Relaxed structures: Sc3Zr on amorphous SiO2

The learned potential PET-MAD made the oxide and the electrode by melting and quenching. DFT then relaxed the atoms toward forces of 0.1 eV/Å.

A periodic stack of oxide and electrode (O68Sc37Si34Zr12), relaxed in r2SCAN:
151
Lattice="10.5 0 0 0 10.5 0 0 0 26.924" pbc="T T T"
Si 7.518 9.195 0.049
O 2.372 7.413 0.225
O 6.951 7.7 0.377
Si 5.213 3.945 0.693
O 6.657 3.199 0.801
Si 3.353 8.548 0.835
O 9.282 3.961 0.934
O 5.465 5.518 0.911
Si 0.238 4.641 1.182
Si 5.96 6.957 1.436
O 8.141 9.816 1.387
O 1.415 3.582 1.512
O 4.631 7.878 1.581
O 4.104 3.344 1.717
Si 8.012 3.296 1.709
O 2.579 9.451 1.919
O 8.48 1.824 2.132
Si 2.656 3.066 2.407
O 0.098 5.668 2.413
Si 8.361 0.3 2.647
O 2.385 1.493 2.624
O 6.756 6.72 2.838
O 7.611 4.196 2.994
Si 2.59 10.479 3.16
O 9.713 10.33 3.352
O 7.155 0.228 3.726
O 2.679 3.855 3.825
Si 7.407 5.575 3.813
O 0.125 7.883 3.754
Si 10.403 6.307 3.883
O 4.012 10.468 3.941
O 1.528 10.01 4.278
O 8.868 6.022 4.377
Si 0.028 9.382 4.382
O 1.052 5.668 4.862
O 6.351 5.289 5.019
Si 2.394 4.793 5.103
Si 7.06 0.577 5.31
O 3.713 5.707 5.448
Si 4.187 0.448 5.472
O 5.59 1.25 5.579
O 8.281 1.497 5.784
O 2.934 1.361 5.921
O 9.931 9.327 5.856
Si 5.237 5.83 6.06
O 7 9.641 6.131
O 0.246 1.973 6.304
O 2.188 3.826 6.416
O 5.649 7.374 6.416
O 4.294 9.608 6.428
Si 1.793 2.238 6.656
Si 5.791 8.949 7.07
Si 9.267 1.552 7.177
O 5.258 5.125 7.541
Sc 8.997 9.137 7.585
Sc 3.118 8.604 8.144
O 1.913 1.994 8.271
Sc 6.089 6.873 8.714
Sc 3.473 5.164 8.775
Sc 0.21 3.186 9.136
Sc 1.023 0.207 9.281
Zr 6.634 3.804 9.361
Zr 8.576 1.165 9.65
Sc 3.47 2.065 9.731
Sc 5.621 9.788 9.702
Zr 8.965 5.774 9.841
Zr 0.583 7.722 10.019
Sc 8.162 8.563 10.783
Sc 3.863 7.365 10.926
Sc 1.411 5.152 11.268
Sc 6.118 1.673 11.557
Sc 6.728 5.945 11.726
Zr 8.661 3.462 11.843
Sc 4.239 4.198 11.853
Sc 3.023 10.331 11.888
Zr 1.256 2.402 12.015
Sc 10.257 10.295 12.021
Zr 9.593 6.515 12.794
Sc 5.82 9.068 12.948
Sc 1.546 7.803 13.034
Zr 7.971 1.044 13.77
Sc 4.174 1.774 14.06
Sc 4.3 6.615 14.19
Sc 1.917 4.442 14.266
Sc 6.406 3.853 14.43
Zr 0.57 1.145 14.56
Sc 9.382 3.962 14.899
Zr 9.706 9.202 14.992
Sc 7.445 6.904 15.11
Sc 2.84 9.336 15.304
Sc 0.447 6.744 15.902
Sc 5.946 9.917 15.954
Zr 2.711 1.689 16.496
Sc 4.001 4.437 16.482
Sc 8.455 1.393 16.72
Zr 5.464 2.074 17.175
Sc 5.211 7.338 17.205
Sc 7.285 4.519 17.388
Sc 0.694 10.418 17.523
Sc 0.57 3.437 17.611
Sc 8.353 8.465 17.727
Sc 3.557 10.269 18.886
O 1.608 9.254 19.128
Sc 3.193 2.676 19.345
O 9.75 7.79 19.324
Sc 6.738 1.689 19.64
O 1.296 3.554 19.589
Si 0.498 8.699 20.113
O 9.996 5.155 20.439
Si 9.81 6.717 20.625
Si 0.403 3.876 20.876
O 10.246 9.811 21
O 0.717 7.409 21.131
O 9.815 2.731 21.199
O 8.461 6.969 21.434
Si 2.943 0.804 21.484
O 3.259 2.609 21.578
O 7.239 2.642 21.717
Si 8.793 2.302 22.345
O 1.226 4.076 22.268
O 1.436 0.669 22.412
Si 0.014 10.399 22.495
Si 2.748 3.676 22.701
O 6.397 7.824 22.709
O 9.203 0.839 22.801
O 3.542 5.097 22.76
O 7.011 5.274 22.844
Si 7.629 6.787 22.8
O 3.613 7.757 22.834
Si 6.976 3.684 23.07
O 8.462 3.253 23.64
Si 5.059 8.051 23.581
O 10.309 9.249 23.631
Si 3.437 6.378 23.745
O 5.682 3.159 23.836
O 8.637 7.162 24.012
O 3.034 3.003 24.152
O 5.178 9.471 24.291
O 4.831 6.733 24.577
O 2.184 6.243 24.739
Si 9.546 8.326 24.731
Si 4.475 2.777 24.876
O 4.576 1.261 25.374
O 0.2 7.679 25.638
O 8.571 9.135 25.741
Si 4.958 10.238 25.694
O 4.611 3.766 26.129
Si 1.383 6.695 26.087
O 3.794 9.507 26.531
O 6.324 10.194 26.536
O 0.703 5.404 26.763

A periodic stack of oxide and electrode (O68Sc37Si34Zr12), relaxed in r2SCAN:
151
Lattice="10.5 0 0 0 10.5 0 0 0 27.4123" pbc="T T T"
Si 3.217 1.112 0.055
O 5.167 8.622 0.287
O 4.655 1.705 0.537
Si 8.975 7.613 1.175
O 2.387 0.854 1.414
O 7.442 8.107 1.385
O 9.872 8.835 1.694
Si 6.024 8.862 1.655
O 6.014 10.49 1.932
Si 5.295 1.44 2.009
O 9.45 6.313 2.033
O 0.102 0.642 2.381
O 6.067 2.803 2.6
Si 1.614 1.049 2.819
O 1.495 5.686 2.876
Si 9.781 9.878 2.88
O 5.42 8.182 2.987
O 4.133 1.675 3.188
O 3.762 4.324 3.151
Si 10.402 5.738 3.22
O 8.29 10.3 3.371
Si 4.763 3.146 3.605
O 9.866 4.259 3.601
O 1.211 2.407 3.659
O 2.3 0.024 3.866
Si 2.758 5.394 3.881
O 3.636 6.721 4.128
O 10.467 9.273 4.216
Si 10.345 2.954 4.417
Si 5.046 7.455 4.387
O 9.004 2.008 4.532
O 10.269 6.652 4.546
Si 8.119 0.657 4.746
O 6.194 6.387 4.884
O 6.537 0.65 5.088
O 5.045 3.383 5.174
O 2.191 4.845 5.286
Si 2.574 10.398 5.443
O 4.992 8.48 5.629
O 3.916 0.758 5.845
Si 10.318 9.687 5.753
O 0.265 3.268 5.976
O 2.521 8.941 6.037
O 8.871 10.377 5.986
O 0.978 0.347 6.113
Si 9.989 6.775 6.116
Si 5.476 0.648 6.343
O 8.423 6.601 6.347
Si 6.877 6.196 6.357
O 10.417 8.304 6.62
Si 5.533 3.536 6.712
Si 1.453 4.407 6.722
O 6.751 4.614 6.716
O 0.326 5.715 6.997
O 5.998 1.997 7.145
Si 4.887 8.3 7.335
O 6.21 7.182 7.495
O 5.542 9.973 7.485
Sc 0.441 1.859 7.713
Sc 1.79 8.964 7.911
O 4.649 3.845 8.007
Sc 2.877 3.561 9.014
Sc 0.692 5.719 9.291
Sc 4.464 10.234 9.441
Sc 6.153 2.77 9.509
Zr 3.421 7.184 9.534
Zr 8.795 0.295 9.934
Sc 6.714 7.673 9.981
Zr 9.543 3.032 10.314
Sc 1.37 1.017 10.556
Sc 0.539 8.518 10.61
Zr 9.109 5.771 11.621
Sc 4.267 5.129 11.652
Sc 4.047 2.148 11.91
Sc 6.568 0.531 11.999
Sc 4.263 8.598 12.067
Zr 1.156 3.844 12.184
Zr 6.933 3.533 12.444
Zr 1.708 6.706 12.376
Sc 8.558 8.858 12.404
Sc 9.627 1.315 12.813
Sc 6.502 6.55 13.069
Sc 1.375 9.537 13.647
Sc 4.191 0.327 14.478
Zr 4.594 4.026 14.502
Sc 9.318 4.042 14.5
Sc 9.599 7.211 14.562
Zr 3.697 7.419 14.708
Zr 1.578 2.38 14.869
Sc 6.579 8.938 15.229
Sc 6.989 1.95 15.333
Sc 1.591 5.326 15.255
Sc 9.42 10.314 15.631
Sc 7.035 5.784 15.907
Zr 1.829 0.371 16.594
Sc 1.046 8.12 16.815
Sc 4.32 1.907 17.08
Zr 4.137 5.582 17.078
Si 8.54 8.119 17.076
Sc 9.646 2.316 17.256
Sc 4.152 8.972 17.254
Sc 9.691 5.641 17.613
Sc 1.843 3.507 17.94
Sc 6.69 3.81 18.045
Sc 7.104 10.443 18.063
Sc 6.488 7.158 18.647
Sc 2.226 6.999 19.28
Sc 9.711 9.073 19.499
Sc 2.07 10.363 19.474
O 7.564 9.807 19.995
O 0.27 0.099 20.594
O 2.226 8.702 20.733
O 6.646 7.486 20.912
O 9.144 8.297 21.263
Si 7.644 8.83 21.294
O 2.597 6.332 21.422
O 5.058 5.483 21.725
O 0.667 2.271 21.948
O 2.871 3.796 22.012
Si 2.785 7.909 21.989
Si 0.293 0.676 22.084
Si 5.598 6.983 22.062
O 4.393 8.076 22.089
Si 3.534 5.238 22.239
O 7.039 9.347 22.738
Si 1.536 3.31 22.817
O 9.551 0.398 23.164
O 1.348 10.437 23.159
O 0.694 4.631 23.294
O 6.233 7.06 23.548
O 2.196 7.881 23.5
O 3.571 5.716 23.802
Si 6.675 8.532 24.113
O 2.054 2.579 24.157
Si 0.144 10.347 24.304
Si 2.776 6.871 24.655
Si 0.405 5.143 24.825
O 9.675 6.21 24.804
O 7.95 8.267 25.038
O 10.405 8.903 25.012
O 5.563 9.247 25.073
O 0.351 1.004 25.446
O 1.618 6.055 25.422
Si 1.226 2.382 25.533
Si 9.383 7.688 25.453
O 0.32 3.752 25.709
O 3.606 7.707 25.753
Si 4.474 8.986 26.273
O 3.509 10.282 26.552
O 2.352 2.214 26.669
O 9.348 7.408 27.04
